Relaxed structures: TiNi6Ge

In TiNi6Ge, one Ni atom in 24 (next to 8 Ni and 4 Ti) was replaced by Fe, Co or Cu. All runs used one cell of 32 atoms, in which the atoms and the lattice relaxed.

TiNi6Ge (P4/mmm), relaxed in PBEsol:
{"group": "P4/mmm", "cell": {"a": 3.548, "c": 7.055}, "sites": [["Ge", "1b", 0, 0, 0.5], ["Ni", "1c", 0.5, 0.5, 0], ["Ni", "1d", 0.5, 0.5, 0.5], ["Ni", "4i", 0, 0.5, 0.2519], ["Ti", "1a", 0, 0, 0]]}

TiNi6Ge (P4/mmm), relaxed in HISS:
{"group": "P4/mmm", "cell": {"a": 3.538, "c": 7.016}, "sites": [["Ge", "1b", 0, 0, 0.5], ["Ni", "1c", 0.5, 0.5, 0], ["Ni", "1d", 0.5, 0.5, 0.5], ["Ni", "4i", 0, 0.5, 0.2525], ["Ti", "1a", 0, 0, 0]]}

Fe substituting for Ni (next to 8 Ni and 4 Ti) in TiNi6Ge (P4/mmm), 1 in 24, spin-polarized, relaxed in PBEsol:
{"group": "I4/mmm", "cell": {"a": 7.093, "c": 14.142}, "sites": [["Fe", "2b", 0, 0, 0.5], ["Ge", "8f", 0.25, 0.25, 0.25], ["Ni", "2a", 0, 0, 0], ["Ni", "4c", 0, 0.5, 0], ["Ni", "4d", 0, 0.5, 0.25], ["Ni", "4e", 0, 0, 0.2497], ["Ni", "16n", 0, 0.25, 0.1261], ["Ni", "16n", 0, 0.2504, 0.3737], ["Ti", "8h", 0.2487, 0.2487, 0.5]]}

Fe substituting for Ni (next to 8 Ni and 4 Ti) in TiNi6Ge (P4/mmm), 1 in 24, spin-polarized, relaxed in r2SCAN (doubtful):
{"group": "I4/mmm", "cell": {"a": 7.153, "c": 14.092}, "sites": [["Fe", "2b", 0, 0, 0.5], ["Ge", "8f", 0.25, 0.25, 0.25], ["Ni", "2a", 0, 0, 0], ["Ni", "4c", 0, 0.5, 0], ["Ni", "4d", 0, 0.5, 0.25], ["Ni", "4e", 0, 0, 0.2506], ["Ni", "16n", 0, 0.25, 0.1268], ["Ni", "16n", 0, 0.2511, 0.3743], ["Ti", "8h", 0.2461, 0.2461, 0]]}

Co substituting for Ni (next to 8 Ni and 4 Ti) in TiNi6Ge (P4/mmm), 1 in 24, relaxed in PBEsol:
{"group": "I4/mmm", "cell": {"a": 7.083, "c": 14.15}, "sites": [["Co", "2b", 0, 0, 0.5], ["Ge", "8f", 0.25, 0.25, 0.25], ["Ni", "2a", 0, 0, 0], ["Ni", "4c", 0, 0.5, 0], ["Ni", "4d", 0, 0.5, 0.25], ["Ni", "4e", 0, 0, 0.2493], ["Ni", "16n", 0, 0.2499, 0.3735], ["Ni", "16n", 0, 0.2501, 0.1259], ["Ti", "8h", 0.2472, 0.2472, 0.5]]}

Co substituting for Ni (next to 8 Ni and 4 Ti) in TiNi6Ge (P4/mmm), 1 in 24, relaxed in r2SCAN:
{"group": "I4/mmm", "cell": {"a": 7.108, "c": 14.175}, "sites": [["Co", "2b", 0, 0, 0.5], ["Ge", "8f", 0.25, 0.25, 0.25], ["Ni", "2a", 0, 0, 0], ["Ni", "4c", 0, 0.5, 0], ["Ni", "4d", 0, 0.5, 0.25], ["Ni", "4e", 0, 0, 0.2493], ["Ni", "16n", 0, 0.2499, 0.3732], ["Ni", "16n", 0, 0.2501, 0.1262], ["Ti", "8h", 0.2472, 0.2472, 0.5]]}

Cu substituting for Ni (next to 8 Ni and 4 Ti) in TiNi6Ge (P4/mmm), 1 in 24, relaxed in PBEsol:
{"group": "I4/mmm", "cell": {"a": 7.124, "c": 14.05}, "sites": [["Cu", "2a", 0, 0, 0], ["Ge", "8f", 0.25, 0.25, 0.25], ["Ni", "2b", 0, 0, 0.5], ["Ni", "4c", 0, 0.5, 0], ["Ni", "4d", 0, 0.5, 0.25], ["Ni", "4e", 0, 0, 0.2493], ["Ni", "16n", 0, 0.25, 0.3738], ["Ni", "16n", 0, 0.2506, 0.1254], ["Ti", "8h", 0.2459, 0.2459, 0.5]]}

Cu substituting for Ni (next to 8 Ni and 4 Ti) in TiNi6Ge (P4/mmm), 1 in 24, relaxed in r2SCAN:
{"group": "I4/mmm", "cell": {"a": 7.151, "c": 14.067}, "sites": [["Cu", "2a", 0, 0, 0], ["Ge", "8f", 0.25, 0.25, 0.25], ["Ni", "2b", 0, 0, 0.5], ["Ni", "4c", 0, 0.5, 0], ["Ni", "4d", 0, 0.5, 0.25], ["Ni", "4e", 0, 0, 0.2493], ["Ni", "16n", 0, 0.25, 0.3734], ["Ni", "16n", 0, 0.2506, 0.1257], ["Ti", "8h", 0.2459, 0.2459, 0.5]]}

Cu substituting for Ni (next to 8 Ni and 4 Ti) in TiNi6Ge (P4/mmm), 1 in 24, relaxed in HSE06:
{"group": "I4/mmm", "cell": {"a": 7.15, "c": 14.029}, "sites": [["Cu", "2b", 0, 0, 0.5], ["Ge", "8f", 0.25, 0.25, 0.25], ["Ni", "2a", 0, 0, 0], ["Ni", "4c", 0, 0.5, 0], ["Ni", "4d", 0, 0.5, 0.25], ["Ni", "4e", 0, 0, 0.2507], ["Ni", "16n", 0, 0.2501, 0.1264], ["Ni", "16n", 0, 0.2506, 0.3746], ["Ti", "8h", 0.2448, 0.2448, 0]]}

Cu substituting for Ni (next to 8 Ni and 4 Ti) in TiNi6Ge (P4/mmm), 1 in 24, relaxed in HISS:
{"group": "I4/mmm", "cell": {"a": 7.12, "c": 13.925}, "sites": [["Cu", "2b", 0, 0, 0.5], ["Ge", "8f", 0.25, 0.25, 0.25], ["Ni", "2a", 0, 0, 0], ["Ni", "4c", 0, 0.5, 0], ["Ni", "4d", 0, 0.5, 0.25], ["Ni", "4e", 0, 0, 0.2507], ["Ni", "16n", 0, 0.2501, 0.1266], ["Ni", "16n", 0, 0.2505, 0.3744], ["Ti", "8h", 0.2445, 0.2445, 0]]}
